Relaxed point defects in Ac3Si6N11 (P4bm)

Each is one defect in a periodic cell, named by the atoms that it adds and removes. Nearby atoms may have rearranged, and its site needn't be the most stable one. Unless it was free, the lattice is the bulk crystal's, which may come from another functional.

B in place of one Si atom (Ac12BN44Si23, charge -1), loosely relaxed in r2SCAN:
80
Lattice="0 0 9.7061 10.3845 0 0 0 10.3845 0" pbc="T T T"
Ac 0.018 0.012 0.014
Ac 5.203 5.214 0.012
Si 3.987 1.189 0.141
Ac 7.087 1.892 0.11
Ac 1.887 3.446 0.118
B 1.212 6.402 0.145
Ac 8.637 7.081 0.118
Ac 3.251 8.439 0.112
Si 6.382 9.179 0.141
Si 9.25 4.058 0.155
N 0.066 5.259 0.219
N 5.185 10.377 0.235
N 2.464 0.769 0.833
N 9.663 2.508 0.843
N 4.463 2.707 0.827
N 7.7 4.471 0.842
N 2.611 5.956 0.8
N 5.963 7.656 0.833
N 0.765 7.802 0.8
N 7.9 9.656 0.827
Si 2.176 0.8 2.53
Si 9.589 2.189 2.538
Si 4.387 3.004 2.524
Si 7.381 4.397 2.538
Si 2.962 5.988 2.487
Si 5.993 7.369 2.529
Si 0.797 8.152 2.488
Si 8.198 9.579 2.524
N 8.56 0.832 3.002
N 0.829 1.817 3.031
N 6.024 3.368 3.002
N 3.346 4.351 2.973
N 7.009 6.021 3.033
N 4.345 7.003 2.974
N 9.545 8.539 2.972
N 1.811 9.535 2.976
N 3.584 1.602 3.333
N 8.774 3.581 3.344
N 6.795 8.776 3.333
N 1.598 6.788 3.352
Ac 7.068 1.872 4.948
Ac 5.166 5.194 4.862
Ac 3.305 8.494 4.928
Ac 10.383 10.36 4.861
Si 3.992 1.192 5.002
Ac 1.873 3.31 4.956
Si 9.183 3.991 5.01
Si 1.194 6.384 5.02
Ac 8.501 7.067 4.956
Si 6.386 9.184 5.002
N 10.379 5.186 5.1
N 5.19 10.381 5.083
N 2.474 0.738 5.687
N 9.633 2.471 5.69
N 4.444 2.712 5.687
N 7.663 4.441 5.69
N 2.705 5.938 5.719
N 5.932 7.666 5.687
N 0.748 7.896 5.718
N 7.905 9.637 5.688
Si 2.184 0.802 7.398
Si 9.584 2.188 7.399
Si 4.391 3.008 7.397
Si 7.381 4.391 7.399
Si 2.978 6.002 7.44
Si 5.995 7.376 7.398
Si 0.811 8.169 7.439
Si 8.202 9.583 7.398
N 8.555 0.838 7.863
N 0.835 1.83 7.854
N 6.03 3.363 7.862
N 3.378 4.359 7.863
N 7.024 6.027 7.855
N 4.361 7.015 7.871
N 9.554 8.57 7.862
N 1.823 9.552 7.871
N 3.593 1.602 8.176
N 8.787 3.595 8.195
N 6.795 8.785 8.176
N 1.589 6.779 8.277

B in place of one Si atom (Ac12BN44Si23, charge +1), loosely relaxed in r2SCAN:
80
Lattice="0 0 9.7061 10.3845 0 0 0 10.3845 0" pbc="T T T"
Ac -0.001 0.043 0.018
Ac 5.236 5.197 0.019
Si 3.997 1.197 0.134
Ac 7.071 1.88 0.076
Ac 1.864 3.359 0.145
Si 9.218 4.028 0.099
N 0.033 5.229 0.121
Ac 8.541 7.058 0.148
Si 6.387 9.191 0.135
N 5.2 0.01 0.22
N 2.477 0.754 0.83
N 9.661 2.507 0.822
N 4.468 2.711 0.801
N 7.698 4.47 0.821
N 5.942 7.672 0.832
N 7.9 9.663 0.802
N 2.293 6.394 0.963
N 1.203 7.478 0.962
Si 2.197 0.793 2.53
Si 9.59 2.191 2.525
Si 4.39 3.021 2.487
Si 7.381 4.399 2.525
Si 5.984 7.39 2.532
Si 8.211 9.583 2.487
Si 2.948 6.079 2.601
Si 0.887 8.14 2.598
N 3.309 4.404 2.779
N 9.596 8.503 2.772
N 8.586 0.817 2.991
N 0.838 1.814 2.987
N 6.009 3.395 2.991
N 7.005 6.031 2.988
N 4.342 7.036 3.013
N 1.843 9.535 3.01
N 3.585 1.64 3.329
N 8.777 3.586 3.333
N 6.832 8.779 3.329
N 1.613 6.806 3.486
Ac 0.003 0.001 4.863
Ac 7.064 1.871 4.912
Ac 1.85 3.309 4.885
Ac 5.194 5.201 4.863
Ac 8.496 7.045 4.885
Si 3.99 1.211 5.004
Si 9.173 3.981 5.019
Ac 3.318 8.509 5.045
Si 6.403 9.184 5.004
N 5.196 0.005 5.089
N 10.364 5.173 5.137
Si 1.174 6.368 5.115
N 2.463 0.752 5.679
N 9.63 2.452 5.681
N 4.404 2.748 5.693
N 7.644 4.439 5.681
N 2.702 5.896 5.745
N 5.944 7.657 5.681
N 0.701 7.896 5.745
N 7.939 9.599 5.694
Si 2.167 0.813 7.389
Si 9.574 2.172 7.39
Si 4.363 3.017 7.412
Si 7.363 4.383 7.39
Si 2.977 5.967 7.444
Si 6.004 7.361 7.391
Si 0.771 8.172 7.445
Si 8.206 9.557 7.413
N 4.355 6.999 7.846
N 1.804 9.55 7.846
N 8.567 0.813 7.864
N 0.822 1.829 7.887
N 6.004 3.377 7.862
N 7.019 6.015 7.889
N 3.358 4.363 7.969
N 9.551 8.551 7.97
N 3.575 1.596 8.177
N 8.759 3.568 8.166
N 1.548 6.743 8.232
N 6.785 8.769 8.177
B 1.069 6.268 9.637
Ac 3.332 8.526 9.679

B in place of one Si atom (Ac12BN44Si23, charge +3), loosely relaxed in r2SCAN:
80
Lattice="0 0 9.7061 10.3845 0 0 0 10.3845 0" pbc="T T T"
Ac 7.083 1.854 0.031
Ac 0.017 10.34 0.038
Si 4.086 1.166 0.146
Ac 1.921 3.286 0.123
Si 1.221 6.319 0.102
Ac 3.377 8.459 0.1
Si 9.204 3.966 0.162
Si 6.434 9.155 0.151
N 5.264 10.362 0.209
N 0.042 5.128 0.255
N 4.483 2.714 0.804
N 7.685 4.435 0.83
N 2.74 5.949 0.824
N 5.942 7.644 0.822
N 0.679 7.824 0.803
N 7.966 9.585 0.829
N 9.631 2.431 0.88
N 2.663 0.638 1.021
B 2.701 0.983 2.399
Si 0.468 7.717 2.447
Si 4.449 3.047 2.508
Si 7.362 4.415 2.534
Si 3.056 6.009 2.53
Si 5.984 7.379 2.539
Si 8.182 9.553 2.534
Si 9.362 2.201 2.561
N 1.264 0.871 2.908
N 0.756 2.045 2.912
N 6.05 3.373 3.014
N 3.396 4.372 2.996
N 7.008 6.035 3.02
N 4.333 7.087 3.033
N 8.576 0.771 3.058
N 9.561 8.53 3.067
N 3.66 1.635 3.271
N 8.735 3.6 3.345
N 1.58 6.782 3.313
N 6.811 8.769 3.315
Ac 5.203 5.185 4.848
Si 3.982 1.171 4.956
Ac 7.029 1.886 5.024
Si 9.203 3.978 4.998
Si 1.189 6.391 5.014
Si 6.402 9.19 4.959
Ac 10.309 10.313 4.984
Ac 1.928 3.375 5.053
N 0.002 5.19 5.056
Ac 8.462 7.004 5.075
N 5.176 10.359 5.052
Ac 3.438 8.469 5.398
N 2.47 0.695 5.652
N 9.695 2.463 5.671
N 4.428 2.673 5.682
N 7.697 4.423 5.697
N 2.694 5.893 5.681
N 5.95 7.686 5.688
N 0.761 7.904 5.692
N 7.898 9.642 5.688
Si 2.195 0.775 7.382
Si 9.614 2.171 7.388
Si 4.398 2.964 7.386
Si 7.386 4.353 7.385
Si 2.997 5.935 7.386
Si 6.006 7.362 7.381
Si 0.802 8.172 7.4
Si 8.196 9.576 7.392
N 8.587 0.819 7.844
N 6.038 3.325 7.827
N 7.004 5.997 7.821
N 4.335 7.03 7.785
N 9.561 8.554 7.836
N 1.874 9.507 7.85
N 0.857 1.792 7.879
N 3.363 4.315 7.85
N 3.591 1.558 8.202
N 8.8 3.563 8.194
N 1.603 6.757 8.164
N 6.819 8.744 8.184
Ac 5.202 5.157 9.699
Ac 8.486 7.007 9.693

B in place of one Si atom (Ac12BN44Si23, atomic moments summing to 0.7 μB), loosely relaxed in r2SCAN:
80
Lattice="0 0 9.7061 10.3845 0 0 0 10.3845 0" pbc="T T T"
Ac 0.021 0.01 0.018
Ac 5.203 5.206 0.03
Si 3.991 1.188 0.136
Ac 1.915 3.398 0.064
Si 9.217 4.027 0.137
N 0.083 5.271 0.128
B 1.247 6.435 0.149
Ac 8.6 7.105 0.071
Si 6.378 9.179 0.137
Ac 7.065 1.877 0.166
Ac 3.264 8.462 0.172
N 5.185 10.376 0.238
N 2.471 0.768 0.83
N 9.696 2.538 0.849
N 4.455 2.708 0.823
N 2.587 5.94 0.804
N 5.96 7.657 0.83
N 0.751 7.775 0.804
N 7.895 9.651 0.824
N 7.728 4.501 0.851
Si 2.179 0.798 2.529
Si 9.598 2.197 2.546
Si 4.386 3.003 2.524
Si 7.39 4.405 2.548
Si 2.951 5.986 2.495
Si 5.991 7.372 2.531
Si 0.79 8.148 2.494
Si 8.196 9.581 2.524
N 8.555 0.844 2.978
N 0.834 1.813 3.031
N 6.032 3.366 2.978
N 3.352 4.354 2.97
N 7.002 6.024 3.034
N 4.336 7.006 2.956
N 9.544 8.546 2.971
N 1.818 9.526 2.955
N 3.583 1.601 3.332
N 8.786 3.591 3.346
N 6.794 8.778 3.332
N 1.583 6.781 3.357
Ac 7.064 1.877 4.947
Ac 5.169 5.19 4.861
Ac 3.3 8.495 4.932
Ac 0.003 10.356 4.855
Si 3.994 1.19 5
Ac 1.873 3.312 4.958
Si 9.184 3.993 5.02
Si 1.192 6.381 5.031
Ac 8.507 7.064 4.956
Si 6.382 9.186 5.001
N 10.379 5.185 5.128
N 5.188 10.38 5.079
N 2.477 0.73 5.688
N 9.634 2.468 5.693
N 4.453 2.709 5.686
N 7.66 4.441 5.691
N 2.708 5.939 5.724
N 5.923 7.667 5.687
N 0.749 7.896 5.727
N 7.9 9.647 5.688
Si 2.187 0.784 7.396
Si 9.59 2.176 7.396
Si 4.41 2.996 7.394
Si 7.37 4.398 7.393
Si 2.99 5.989 7.437
Si 5.976 7.384 7.395
Si 0.803 8.182 7.44
Si 8.194 9.601 7.395
N 8.542 0.854 7.883
N 0.838 1.816 7.856
N 6.045 3.357 7.884
N 3.401 4.353 7.864
N 6.999 6.028 7.857
N 4.343 7.019 7.892
N 9.548 8.586 7.859
N 1.837 9.532 7.894
N 3.59 1.599 8.176
N 8.816 3.622 8.186
N 6.795 8.784 8.176
N 1.564 6.754 8.281

B in place of one Si atom (Ac12BN44Si23, charge +2, atomic moments summing to 0.7 μB), loosely relaxed in r2SCAN:
80
Lattice="0 0 9.7061 10.3845 0 0 0 10.3845 0" pbc="T T T"
Si 4.106 1.171 0.124
Ac 7.11 1.85 0.073
Ac 1.918 3.274 0.144
Si 1.227 6.322 0.097
Ac 3.387 8.469 0.098
Si 6.445 9.153 0.142
Ac 0.045 10.36 0.092
Si 9.206 3.966 0.171
N 0.046 5.134 0.249
N 5.289 10.367 0.189
N 4.498 2.714 0.799
N 7.689 4.447 0.84
N 2.743 5.952 0.819
N 5.945 7.644 0.823
N 0.687 7.825 0.807
N 7.975 9.568 0.826
N 9.644 2.443 0.88
N 2.697 0.628 0.963
B 2.637 0.949 2.359
Si 4.438 3.03 2.504
Si 7.367 4.408 2.543
Si 3.053 6.01 2.524
Si 5.985 7.377 2.54
Si 0.468 7.721 2.451
Si 8.177 9.555 2.531
Si 9.443 2.198 2.578
N 1.231 0.746 2.815
N 8.547 0.784 3.024
N 6.043 3.368 3.013
N 3.395 4.372 2.977
N 7 6.029 3.03
N 4.331 7.087 3.027
N 0.729 1.997 3.133
N 9.542 8.507 3.059
N 3.617 1.623 3.246
N 1.575 6.775 3.313
N 6.807 8.769 3.316
N 8.74 3.595 3.353
Ac 5.19 5.183 4.844
Si 3.971 1.176 4.931
Ac 10.343 10.374 4.911
Ac 7.039 1.882 5.007
Ac 1.897 3.345 5.021
Si 9.193 3.984 5.01
Si 1.191 6.393 5.021
Si 6.402 9.196 4.961
N 5.172 10.364 5.039
N 10.376 5.202 5.069
Ac 8.473 7.028 5.078
Ac 3.431 8.483 5.401
N 2.478 0.696 5.665
N 9.654 2.474 5.709
N 4.429 2.678 5.663
N 7.683 4.44 5.698
N 2.701 5.907 5.679
N 5.949 7.69 5.69
N 0.767 7.916 5.688
N 7.898 9.654 5.689
Si 2.196 0.783 7.386
Si 9.601 2.169 7.41
Si 4.395 2.969 7.372
Si 7.38 4.351 7.387
Si 2.998 5.938 7.383
Si 6.007 7.362 7.382
Si 0.8 8.189 7.396
Si 8.21 9.583 7.393
N 6.034 3.321 7.824
N 6.998 5.995 7.829
N 4.336 7.035 7.785
N 9.561 8.548 7.838
N 8.586 0.817 7.874
N 0.856 1.798 7.888
N 3.371 4.324 7.857
N 1.879 9.513 7.854
N 3.601 1.567 8.188
N 8.788 3.57 8.207
N 1.605 6.767 8.161
N 6.83 8.736 8.18
Ac 5.201 5.154 9.7
Ac 8.493 7.01 9.687
